Relaxed surfaces of MgTi4N5 (Immm)

Miller indices refer to the conventional cell with roughly a = 3.0 Å, b = 4.2 Å, c = 15.1 Å. A slab's termination, or an adsorbate's site, needn't be the most stable one. Unless it was free, the lattice is the bulk crystal's, which may come from another functional.

A (010) slab with H added as an adsorbate (1 H, 10 Mg, 50 N and 40 Ti atoms), relaxed in r2SCAN with the first 60 atoms held:
101
Lattice="6.0031 0 0 0 15.0247 0 0 0 23.1412" pbc="T T F"
Mg 0 0 6.011
Mg 3.002 0 6.011
N 1.501 1.62 6.08
N 4.502 1.62 6.08
N 1.501 4.538 6.065
N 4.502 4.538 6.065
N 1.501 7.512 6.058
N 4.502 7.512 6.058
N 1.501 10.487 6.065
N 4.502 10.487 6.065
N 1.501 13.405 6.08
N 4.502 13.405 6.08
Ti 0 3.028 6.215
Ti 3.002 3.028 6.215
Ti 0 6.019 6.234
Ti 3.002 6.019 6.234
Ti 0 9.005 6.234
Ti 3.002 9.005 6.234
Ti 0 11.996 6.215
Ti 3.002 11.996 6.215
N 0 0 8.181
N 3.002 0 8.181
Ti 1.501 1.466 8.201
Ti 4.502 1.466 8.201
N 0 2.989 8.198
N 3.002 2.989 8.198
Ti 1.501 4.482 8.237
Ti 4.502 4.482 8.237
N 0 5.974 8.19
N 3.002 5.974 8.19
Mg 1.501 7.512 8.238
Mg 4.502 7.512 8.238
N 0 9.05 8.19
N 3.002 9.05 8.19
Ti 1.501 10.543 8.237
Ti 4.502 10.543 8.237
N 0 12.036 8.198
N 3.002 12.036 8.198
Ti 1.501 13.559 8.201
Ti 4.502 13.559 8.201
Mg 0 0 10.321
Mg 3.002 0 10.321
N 1.501 1.546 10.321
N 4.502 1.546 10.321
Ti 0 3.026 10.321
Ti 3.002 3.026 10.321
N 1.501 4.517 10.321
N 4.502 4.517 10.321
Ti 0 6.006 10.321
Ti 3.002 6.006 10.321
N 1.501 7.512 10.321
N 4.502 7.512 10.321
Ti 0 9.019 10.321
Ti 3.002 9.019 10.321
N 1.501 10.508 10.321
N 4.502 10.508 10.321
Ti 0 11.998 10.321
Ti 3.002 11.998 10.321
N 1.501 13.479 10.321
N 4.502 13.479 10.321
Ti 1.503 1.455 12.443
Ti 4.5 1.455 12.443
N 0 2.989 12.444
N 3.002 2.987 12.442
Ti 1.501 4.483 12.402
Ti 4.502 4.483 12.402
N 3.002 5.977 12.45
Mg 1.499 7.516 12.403
Mg 4.504 7.516 12.403
Ti 1.483 10.567 12.404
Ti 4.52 10.567 12.404
N 0 12.031 12.432
N 3.002 0 12.46
N 0 5.979 12.45
N 0 9.054 12.452
N 3.002 9.056 12.457
N 3.002 12.038 12.45
Ti 1.479 13.54 12.457
Ti 4.524 13.54 12.457
N 0 15.023 12.466
Ti 0 3.034 14.423
Ti 3.002 3.031 14.423
Ti 0 6.027 14.405
Ti 3.002 6.021 14.404
Ti 0 9.017 14.41
Ti 3.002 8.993 14.395
Ti 3.002 11.99 14.433
N 1.508 10.486 14.545
N 4.495 10.486 14.545
N 1.507 13.412 14.542
N 4.496 13.412 14.542
Mg 0 0.003 14.649
N 1.5 1.623 14.553
N 4.503 1.623 14.553
N 1.5 4.538 14.569
N 4.503 4.538 14.569
N 1.502 7.517 14.578
N 4.501 7.517 14.578
Mg 3.002 15.021 14.63
Ti 0 12.026 14.693
H 0 11.965 16.44

A (010) slab with H added as an adsorbate (1 H, 10 Mg, 50 N and 40 Ti atoms), relaxed in r2SCAN with the first 60 atoms held:
101
Lattice="6.0031 0 0 0 15.0247 0 0 0 23.1412" pbc="T T F"
Mg 0 0 6.011
Mg 3.002 0 6.011
N 1.501 1.62 6.08
N 4.502 1.62 6.08
N 1.501 4.538 6.065
N 4.502 4.538 6.065
N 1.501 7.512 6.058
N 4.502 7.512 6.058
N 1.501 10.487 6.065
N 4.502 10.487 6.065
N 1.501 13.405 6.08
N 4.502 13.405 6.08
Ti 0 3.028 6.215
Ti 3.002 3.028 6.215
Ti 0 6.019 6.234
Ti 3.002 6.019 6.234
Ti 0 9.005 6.234
Ti 3.002 9.005 6.234
Ti 0 11.996 6.215
Ti 3.002 11.996 6.215
N 0 0 8.181
N 3.002 0 8.181
Ti 1.501 1.466 8.201
Ti 4.502 1.466 8.201
N 0 2.989 8.198
N 3.002 2.989 8.198
Ti 1.501 4.482 8.237
Ti 4.502 4.482 8.237
N 0 5.974 8.19
N 3.002 5.974 8.19
Mg 1.501 7.512 8.238
Mg 4.502 7.512 8.238
N 0 9.05 8.19
N 3.002 9.05 8.19
Ti 1.501 10.543 8.237
Ti 4.502 10.543 8.237
N 0 12.036 8.198
N 3.002 12.036 8.198
Ti 1.501 13.559 8.201
Ti 4.502 13.559 8.201
Mg 0 0 10.321
Mg 3.002 0 10.321
N 1.501 1.546 10.321
N 4.502 1.546 10.321
Ti 0 3.026 10.321
Ti 3.002 3.026 10.321
N 1.501 4.517 10.321
N 4.502 4.517 10.321
Ti 0 6.006 10.321
Ti 3.002 6.006 10.321
N 1.501 7.512 10.321
N 4.502 7.512 10.321
Ti 0 9.019 10.321
Ti 3.002 9.019 10.321
N 1.501 10.508 10.321
N 4.502 10.508 10.321
Ti 0 11.998 10.321
Ti 3.002 11.998 10.321
N 1.501 13.479 10.321
N 4.502 13.479 10.321
Ti 1.501 1.463 12.435
Ti 4.502 1.477 12.431
N 0 2.99 12.439
N 3.001 2.99 12.439
Ti 1.501 4.481 12.402
Ti 4.502 4.483 12.4
N 0 5.977 12.448
N 3.001 5.977 12.448
Mg 1.501 7.514 12.4
Mg 4.502 7.518 12.402
N 0 9.051 12.446
N 3.001 9.051 12.446
Ti 1.501 10.549 12.405
Ti 4.502 10.564 12.429
N 0.004 12.041 12.435
N 2.997 12.041 12.435
Ti 1.501 13.544 12.354
Ti 4.502 13.559 12.44
N 0.01 15.014 12.464
N 2.992 15.014 12.464
Ti 0.002 3.037 14.419
Ti 2.999 3.037 14.419
Ti 3.004 6.02 14.401
Ti 6.001 6.02 14.401
Ti 0.008 9.004 14.403
Ti 2.994 9.004 14.403
Ti 3.052 11.94 14.421
Ti 5.953 11.94 14.421
Mg 3.023 0.033 14.617
Mg 5.982 0.033 14.617
N 1.501 1.632 14.557
N 4.502 1.623 14.56
N 1.501 4.543 14.572
N 4.502 4.542 14.572
N 1.501 7.51 14.575
N 4.502 7.505 14.582
N 1.501 10.483 14.591
N 4.502 10.483 14.585
N 4.502 13.392 14.57
N 1.501 13.468 14.83
H 1.501 13.451 15.859

A (010) slab with OH added as an adsorbate (1 H, 10 Mg, 50 N, 1 O and 40 Ti atoms), relaxed in r2SCAN with the first 60 atoms held:
102
Lattice="6.0031 0 0 0 15.0247 0 0 0 23.1412" pbc="T T F"
Mg 0 0 6.011
Mg 3.002 0 6.011
N 1.501 1.62 6.08
N 4.502 1.62 6.08
N 1.501 4.538 6.065
N 4.502 4.538 6.065
N 1.501 7.512 6.058
N 4.502 7.512 6.058
N 1.501 10.487 6.065
N 4.502 10.487 6.065
N 1.501 13.405 6.08
N 4.502 13.405 6.08
Ti 0 3.028 6.215
Ti 3.002 3.028 6.215
Ti 0 6.019 6.234
Ti 3.002 6.019 6.234
Ti 0 9.005 6.234
Ti 3.002 9.005 6.234
Ti 0 11.996 6.215
Ti 3.002 11.996 6.215
N 0 0 8.181
N 3.002 0 8.181
Ti 1.501 1.466 8.201
Ti 4.502 1.466 8.201
N 0 2.989 8.198
N 3.002 2.989 8.198
Ti 1.501 4.482 8.237
Ti 4.502 4.482 8.237
N 0 5.974 8.19
N 3.002 5.974 8.19
Mg 1.501 7.512 8.238
Mg 4.502 7.512 8.238
N 0 9.05 8.19
N 3.002 9.05 8.19
Ti 1.501 10.543 8.237
Ti 4.502 10.543 8.237
N 0 12.036 8.198
N 3.002 12.036 8.198
Ti 1.501 13.559 8.201
Ti 4.502 13.559 8.201
Mg 0 0 10.321
Mg 3.002 0 10.321
N 1.501 1.546 10.321
N 4.502 1.546 10.321
Ti 0 3.026 10.321
Ti 3.002 3.026 10.321
N 1.501 4.517 10.321
N 4.502 4.517 10.321
Ti 0 6.006 10.321
Ti 3.002 6.006 10.321
N 1.501 7.512 10.321
N 4.502 7.512 10.321
Ti 0 9.019 10.321
Ti 3.002 9.019 10.321
N 1.501 10.508 10.321
N 4.502 10.508 10.321
Ti 0 11.998 10.321
Ti 3.002 11.998 10.321
N 1.501 13.479 10.321
N 4.502 13.479 10.321
Ti 1.502 1.457 12.441
Ti 4.5 1.459 12.441
N 0 2.99 12.443
N 3.001 2.988 12.442
Ti 1.501 4.483 12.404
Ti 4.502 4.483 12.403
N 0 5.979 12.45
N 3.002 5.977 12.449
Mg 1.499 7.514 12.401
Mg 4.505 7.515 12.401
N 0 9.053 12.446
Ti 1.482 10.565 12.397
Ti 4.524 10.57 12.402
N 3.002 12.039 12.446
N 3 -0.001 12.459
N 3.003 9.056 12.46
N 0.001 12.028 12.452
Ti 1.479 13.541 12.456
Ti 4.523 13.545 12.463
N 0 15.023 12.465
Ti 0 3.035 14.423
Ti 3.001 3.03 14.422
Ti 0 6.024 14.405
Ti 3.002 6.018 14.403
Ti 0.002 9.022 14.399
Ti 3.001 8.986 14.392
Ti 3.004 11.981 14.414
N 1.508 10.486 14.531
N 1.501 13.409 14.538
N 4.492 13.416 14.525
Mg 3 -0.001 14.629
Mg 6 0.01 14.639
N 1.5 1.621 14.553
N 4.501 1.623 14.554
N 1.5 4.539 14.572
N 4.503 4.539 14.571
N 1.504 7.518 14.578
N 4.5 7.517 14.578
N 4.501 10.49 14.555
Ti 0.012 12.027 14.817
O 0.028 12.006 16.671
H 5.339 11.579 17.178

A (010) slab with OH added as an adsorbate (1 H, 10 Mg, 50 N, 1 O and 40 Ti atoms), relaxed in r2SCAN with the first 60 atoms held:
102
Lattice="6.0031 0 0 0 15.0247 0 0 0 23.1412" pbc="T T F"
Mg 0 0 6.011
Mg 3.002 0 6.011
N 1.501 1.62 6.08
N 4.502 1.62 6.08
N 1.501 4.538 6.065
N 4.502 4.538 6.065
N 1.501 7.512 6.058
N 4.502 7.512 6.058
N 1.501 10.487 6.065
N 4.502 10.487 6.065
N 1.501 13.405 6.08
N 4.502 13.405 6.08
Ti 0 3.028 6.215
Ti 3.002 3.028 6.215
Ti 0 6.019 6.234
Ti 3.002 6.019 6.234
Ti 0 9.005 6.234
Ti 3.002 9.005 6.234
Ti 0 11.996 6.215
Ti 3.002 11.996 6.215
N 0 0 8.181
N 3.002 0 8.181
Ti 1.501 1.466 8.201
Ti 4.502 1.466 8.201
N 0 2.989 8.198
N 3.002 2.989 8.198
Ti 1.501 4.482 8.237
Ti 4.502 4.482 8.237
N 0 5.974 8.19
N 3.002 5.974 8.19
Mg 1.501 7.512 8.238
Mg 4.502 7.512 8.238
N 0 9.05 8.19
N 3.002 9.05 8.19
Ti 1.501 10.543 8.237
Ti 4.502 10.543 8.237
N 0 12.036 8.198
N 3.002 12.036 8.198
Ti 1.501 13.559 8.201
Ti 4.502 13.559 8.201
Mg 0 0 10.321
Mg 3.002 0 10.321
N 1.501 1.546 10.321
N 4.502 1.546 10.321
Ti 0 3.026 10.321
Ti 3.002 3.026 10.321
N 1.501 4.517 10.321
N 4.502 4.517 10.321
Ti 0 6.006 10.321
Ti 3.002 6.006 10.321
N 1.501 7.512 10.321
N 4.502 7.512 10.321
Ti 0 9.019 10.321
Ti 3.002 9.019 10.321
N 1.501 10.508 10.321
N 4.502 10.508 10.321
Ti 0 11.998 10.321
Ti 3.002 11.998 10.321
N 1.501 13.479 10.321
N 4.502 13.479 10.321
N 3.008 3 12.44
N 5.996 3 12.44
Ti 1.501 4.495 12.39
Ti 4.502 4.499 12.383
N 0 5.983 12.445
N 3.001 5.983 12.445
Mg 1.501 7.512 12.397
Mg 4.502 7.512 12.397
N 0 9.041 12.445
N 3.001 9.041 12.445
Ti 1.501 10.527 12.389
Ti 4.502 10.524 12.383
N 3.008 12.025 12.439
N 5.997 12.025 12.439
N 3.004 0 12.488
N 6 0 12.488
Ti 1.501 1.44 12.475
Ti 4.502 1.434 12.488
Ti 1.501 13.583 12.482
Ti 4.502 13.592 12.488
N 1.501 1.728 14.439
Ti 3.004 3.055 14.413
Ti 6.001 3.055 14.413
Ti 0.001 6.03 14.4
Ti 3.001 6.03 14.4
Ti 0.001 8.992 14.399
Ti 3.001 8.992 14.4
Ti 3.005 11.969 14.409
Ti 5.999 11.969 14.409
N 1.501 13.291 14.453
N 4.502 1.652 14.577
N 1.501 4.557 14.563
N 4.502 4.56 14.559
N 1.501 7.512 14.581
N 4.502 7.512 14.573
N 1.501 10.465 14.564
N 4.502 10.463 14.56
N 4.502 13.371 14.586
Mg 0.087 0.018 14.924
Mg 2.911 0.018 14.927
O 1.495 0.067 16.432
H 1.491 14.367 17.062

A (010) slab (10 Mg, 50 N and 40 Ti atoms), relaxed in r2SCAN with the first 60 atoms held:
100
Lattice="6.0031 0 0 0 15.0247 0 0 0 23.1412" pbc="T T F"
Mg 0 0 6.011
Mg 3.002 0 6.011
N 1.501 1.62 6.08
N 4.502 1.62 6.08
N 1.501 4.538 6.065
N 4.502 4.538 6.065
N 1.501 7.512 6.058
N 4.502 7.512 6.058
N 1.501 10.487 6.065
N 4.502 10.487 6.065
N 1.501 13.405 6.08
N 4.502 13.405 6.08
Ti 0 3.028 6.215
Ti 3.002 3.028 6.215
Ti 0 6.019 6.234
Ti 3.002 6.019 6.234
Ti 0 9.005 6.234
Ti 3.002 9.005 6.234
Ti 0 11.996 6.215
Ti 3.002 11.996 6.215
N 0 0 8.181
N 3.002 0 8.181
Ti 1.501 1.466 8.201
Ti 4.502 1.466 8.201
N 0 2.989 8.198
N 3.002 2.989 8.198
Ti 1.501 4.482 8.237
Ti 4.502 4.482 8.237
N 0 5.974 8.19
N 3.002 5.974 8.19
Mg 1.501 7.512 8.238
Mg 4.502 7.512 8.238
N 0 9.05 8.19
N 3.002 9.05 8.19
Ti 1.501 10.543 8.237
Ti 4.502 10.543 8.237
N 0 12.036 8.198
N 3.002 12.036 8.198
Ti 1.501 13.559 8.201
Ti 4.502 13.559 8.201
Mg 0 0 10.321
Mg 3.002 0 10.321
N 1.501 1.546 10.321
N 4.502 1.546 10.321
Ti 0 3.026 10.321
Ti 3.002 3.026 10.321
N 1.501 4.517 10.321
N 4.502 4.517 10.321
Ti 0 6.006 10.321
Ti 3.002 6.006 10.321
N 1.501 7.512 10.321
N 4.502 7.512 10.321
Ti 0 9.019 10.321
Ti 3.002 9.019 10.321
N 1.501 10.508 10.321
N 4.502 10.508 10.321
Ti 0 11.998 10.321
Ti 3.002 11.998 10.321
N 1.501 13.479 10.321
N 4.502 13.479 10.321
Ti 1.501 1.462 12.44
Ti 4.502 1.462 12.44
N 0 2.989 12.442
N 3.001 2.989 12.442
Ti 1.501 4.481 12.402
Ti 4.502 4.481 12.402
Mg 1.501 7.512 12.403
Mg 4.503 7.512 12.403
Ti 1.501 10.544 12.403
Ti 4.502 10.544 12.403
N 0 12.035 12.442
N 3.002 12.035 12.442
Ti 1.502 13.562 12.439
Ti 4.502 13.562 12.439
N 0 0 12.458
N 3.002 0 12.459
N 0 5.976 12.45
N 3.002 5.976 12.451
N 0 9.049 12.45
N 3.002 9.049 12.451
Ti 3.001 3.03 14.423
Ti 6.003 3.03 14.423
Ti 0 6.02 14.404
Ti 3.001 6.02 14.404
Ti 0.001 9.004 14.404
Ti 3.003 9.004 14.405
Ti 0 11.995 14.423
Ti 3.001 11.994 14.423
Mg 0 0 14.628
Mg 3.002 0 14.628
N 1.5 1.62 14.558
N 4.502 1.62 14.558
N 1.5 4.537 14.573
N 4.502 4.537 14.573
N 1.501 7.512 14.581
N 4.503 7.512 14.581
N 1.501 10.487 14.573
N 4.503 10.487 14.573
N 1.501 13.404 14.559
N 4.502 13.404 14.558

A (105) slab with H added as an adsorbate (1 H, 10 Mg, 50 N and 40 Ti atoms), relaxed in r2SCAN with the first 60 atoms held:
101
Lattice="8.4412 0 0 -2.1103 10.6181 0 0 0 23.2703" pbc="T T F"
Mg 2.11 2.102 6.05
Mg 6.331 2.102 6.05
N 0 2.11 6.147
N 4.221 2.11 6.147
N 2.11 4.317 6.112
N 6.331 4.317 6.112
N 0 6.389 6.083
N 4.221 6.389 6.083
N 2.11 8.509 6.146
N 6.331 8.509 6.146
N 0 10.536 6.051
N 4.221 10.536 6.051
Ti 0 4.255 6.26
Ti 4.221 4.255 6.26
Ti 2.11 6.405 6.258
Ti 6.331 6.405 6.258
Ti 0 8.515 6.255
Ti 4.221 8.515 6.255
Ti 2.11 10.612 6.284
Ti 6.331 10.612 6.284
N 0 0.011 8.232
N 4.221 0.011 8.232
Ti 0 2.174 8.221
Ti 4.221 2.174 8.221
N 0 4.244 8.244
N 4.221 4.244 8.244
N 2.11 6.384 8.241
N 6.331 6.384 8.241
N 0 8.475 8.214
N 4.221 8.475 8.214
Mg 2.11 0.05 8.284
Mg 6.331 0.05 8.284
N 2.11 2.178 8.308
N 6.331 2.178 8.308
Ti 2.11 4.226 8.261
Ti 6.331 4.226 8.261
Ti 0 6.336 8.254
Ti 4.221 6.336 8.254
Ti 2.11 8.501 8.317
Ti 6.331 8.501 8.317
Ti 0 4.244 10.312
Ti 4.221 4.244 10.312
Ti 0 0.014 10.405
N 2.11 0.044 10.407
Ti 4.221 0.014 10.405
N 6.331 0.044 10.407
N 0 2.129 10.392
N 4.221 2.129 10.392
N 2.11 4.271 10.378
N 6.331 4.271 10.378
N 0 6.355 10.363
Ti 2.11 6.386 10.366
N 4.221 6.355 10.363
Ti 6.331 6.386 10.366
Mg 0 8.509 10.385
N 2.11 8.509 10.385
Mg 4.221 8.509 10.385
N 6.331 8.509 10.385
Ti 2.11 2.156 10.458
Ti 6.331 2.156 10.458
N 0 0.02 12.521
N 4.22 0.02 12.536
Ti 2.058 0.064 12.523
Ti 6.382 0.062 12.522
Ti 0.002 2.144 12.535
N 2.113 2.155 12.531
Ti 4.219 2.181 12.515
N 6.327 2.154 12.531
N -0.001 4.223 12.461
N 4.221 4.215 12.461
Mg -0.002 6.359 12.49
N 2.11 6.392 12.54
Mg 4.222 6.351 12.489
N 6.331 6.391 12.542
Ti 2.112 8.523 12.456
Ti 6.33 8.549 12.464
Ti 2.092 4.228 12.556
Ti 6.349 4.227 12.555
N 0.001 8.549 12.558
N 4.219 8.548 12.557
Ti 2.112 2.145 14.52
Ti 6.329 2.145 14.52
Ti 2.11 6.41 14.487
Ti 6.33 6.403 14.484
Ti -0.002 8.509 14.523
Ti 4.222 8.508 14.522
Ti 2.11 10.609 14.506
N -0.001 2.095 14.641
N 2.109 4.296 14.623
N 6.332 4.294 14.621
N 2.11 8.515 14.622
N 6.331 8.509 14.6
N 2.126 0.014 14.671
N 6.314 0.014 14.669
N 4.221 2.086 14.654
Mg 0.001 4.302 14.736
Mg 4.22 4.302 14.725
N -0.003 6.487 14.718
N 4.224 6.486 14.716
Ti 6.33 10.617 14.778
H 6.329 10.57 16.526

A (105) slab with H added as an adsorbate (1 H, 10 Mg, 50 N and 40 Ti atoms), relaxed in r2SCAN with the first 60 atoms held:
101
Lattice="8.4412 0 0 -2.1103 10.6181 0 0 0 23.2703" pbc="T T F"
Mg 2.11 2.102 6.05
Mg 6.331 2.102 6.05
N 0 2.11 6.147
N 4.221 2.11 6.147
N 2.11 4.317 6.112
N 6.331 4.317 6.112
N 0 6.389 6.083
N 4.221 6.389 6.083
N 2.11 8.509 6.146
N 6.331 8.509 6.146
N 0 10.536 6.051
N 4.221 10.536 6.051
Ti 0 4.255 6.26
Ti 4.221 4.255 6.26
Ti 2.11 6.405 6.258
Ti 6.331 6.405 6.258
Ti 0 8.515 6.255
Ti 4.221 8.515 6.255
Ti 2.11 10.612 6.284
Ti 6.331 10.612 6.284
N 0 0.011 8.232
N 4.221 0.011 8.232
Ti 0 2.174 8.221
Ti 4.221 2.174 8.221
N 0 4.244 8.244
N 4.221 4.244 8.244
N 2.11 6.384 8.241
N 6.331 6.384 8.241
N 0 8.475 8.214
N 4.221 8.475 8.214
Mg 2.11 0.05 8.284
Mg 6.331 0.05 8.284
N 2.11 2.178 8.308
N 6.331 2.178 8.308
Ti 2.11 4.226 8.261
Ti 6.331 4.226 8.261
Ti 0 6.336 8.254
Ti 4.221 6.336 8.254
Ti 2.11 8.501 8.317
Ti 6.331 8.501 8.317
Ti 0 4.244 10.312
Ti 4.221 4.244 10.312
Ti 0 0.014 10.405
N 2.11 0.044 10.407
Ti 4.221 0.014 10.405
N 6.331 0.044 10.407
N 0 2.129 10.392
N 4.221 2.129 10.392
N 2.11 4.271 10.378
N 6.331 4.271 10.378
N 0 6.355 10.363
Ti 2.11 6.386 10.366
N 4.221 6.355 10.363
Ti 6.331 6.386 10.366
Mg 0 8.509 10.385
N 2.11 8.509 10.385
Mg 4.221 8.509 10.385
N 6.331 8.509 10.385
Ti 2.11 2.156 10.458
Ti 6.331 2.156 10.458
N 0.002 0.018 12.524
N 4.219 0.019 12.524
Ti 2.113 0.064 12.507
Ti 6.329 0.075 12.514
Ti -0.028 2.174 12.511
N 2.111 2.152 12.524
Ti 4.248 2.173 12.51
N 6.33 2.155 12.527
N 0.005 4.223 12.46
N 4.215 4.234 12.476
Mg 4.221 6.35 12.482
Mg -0.001 6.353 12.46
N 0 8.544 12.543
Ti 2.104 8.521 12.467
Ti 6.337 8.519 12.469
Ti 2.103 4.223 12.552
Ti 6.337 4.217 12.56
N 2.113 6.387 12.562
N 6.328 6.388 12.564
N 4.221 8.53 12.572
Ti 2.107 2.127 14.508
Ti 6.333 2.12 14.518
Ti 1.994 6.403 14.489
Ti 6.447 6.41 14.49
Ti 0.001 8.551 14.514
Ti 4.218 8.61 14.519
Ti -2.069 10.602 14.511
Ti 2.068 10.603 14.511
N 2.102 4.295 14.63
N 6.338 4.293 14.631
N 2.11 0.022 14.695
N 6.33 0.008 14.692
N 0.001 2.08 14.665
N 4.219 2.081 14.662
Mg 0 4.248 14.715
Mg 4.22 4.249 14.691
N 0 6.454 14.704
N 2.118 8.507 14.66
N 6.323 8.507 14.662
N 4.221 6.45 14.901
H 4.221 6.424 15.928

A (105) slab with OH added as an adsorbate (1 H, 10 Mg, 50 N, 1 O and 40 Ti atoms), relaxed in r2SCAN with the first 60 atoms held:
102
Lattice="8.4412 0 0 -2.1103 10.6181 0 0 0 23.2703" pbc="T T F"
Mg 2.11 2.102 6.05
Mg 6.331 2.102 6.05
N 0 2.11 6.147
N 4.221 2.11 6.147
N 2.11 4.317 6.112
N 6.331 4.317 6.112
N 0 6.389 6.083
N 4.221 6.389 6.083
N 2.11 8.509 6.146
N 6.331 8.509 6.146
N 0 10.536 6.051
N 4.221 10.536 6.051
Ti 0 4.255 6.26
Ti 4.221 4.255 6.26
Ti 2.11 6.405 6.258
Ti 6.331 6.405 6.258
Ti 0 8.515 6.255
Ti 4.221 8.515 6.255
Ti 2.11 10.612 6.284
Ti 6.331 10.612 6.284
N 0 0.011 8.232
N 4.221 0.011 8.232
Ti 0 2.174 8.221
Ti 4.221 2.174 8.221
N 0 4.244 8.244
N 4.221 4.244 8.244
N 2.11 6.384 8.241
N 6.331 6.384 8.241
N 0 8.475 8.214
N 4.221 8.475 8.214
Mg 2.11 0.05 8.284
Mg 6.331 0.05 8.284
N 2.11 2.178 8.308
N 6.331 2.178 8.308
Ti 2.11 4.226 8.261
Ti 6.331 4.226 8.261
Ti 0 6.336 8.254
Ti 4.221 6.336 8.254
Ti 2.11 8.501 8.317
Ti 6.331 8.501 8.317
Ti 0 4.244 10.312
Ti 4.221 4.244 10.312
Ti 0 0.014 10.405
N 2.11 0.044 10.407
Ti 4.221 0.014 10.405
N 6.331 0.044 10.407
N 0 2.129 10.392
N 4.221 2.129 10.392
N 2.11 4.271 10.378
N 6.331 4.271 10.378
N 0 6.355 10.363
Ti 2.11 6.386 10.366
N 4.221 6.355 10.363
Ti 6.331 6.386 10.366
Mg 0 8.509 10.385
N 2.11 8.509 10.385
Mg 4.221 8.509 10.385
N 6.331 8.509 10.385
Ti 2.11 2.156 10.458
Ti 6.331 2.156 10.458
N 0.001 0.018 12.545
N 4.221 0.02 12.538
Ti 2.061 0.066 12.521
Ti 6.38 0.066 12.525
Ti 0.001 2.144 12.54
N 2.114 2.156 12.529
Ti 4.219 2.177 12.515
N 6.327 2.155 12.527
N 0 4.223 12.461
N 4.22 4.214 12.46
Ti 6.348 4.226 12.55
Mg 4.222 6.349 12.488
Mg -0.002 6.358 12.488
N 2.11 6.393 12.539
N 6.331 6.391 12.541
Ti 2.111 8.526 12.455
Ti 6.332 8.55 12.459
Ti 2.094 4.226 12.553
N 0.001 8.549 12.554
N 4.22 8.548 12.553
Ti 2.11 2.147 14.517
Ti 6.33 2.15 14.513
Ti 2.108 6.412 14.485
Ti 6.333 6.4 14.481
Ti -0.006 8.511 14.516
Ti 4.227 8.506 14.512
Ti 2.107 10.607 14.505
N -0.001 2.097 14.628
N 2.109 4.294 14.622
N 6.332 4.293 14.621
N 2.111 8.515 14.622
N 6.331 8.507 14.587
N 2.122 0.012 14.671
N 6.32 0.012 14.68
N 4.222 2.085 14.658
Mg 0.002 4.301 14.733
Mg 4.219 4.302 14.721
N -0.003 6.486 14.716
N 4.224 6.486 14.716
Ti 0.004 0 14.911
O -2.085 10.586 16.762
H 7.668 0.013 17.29
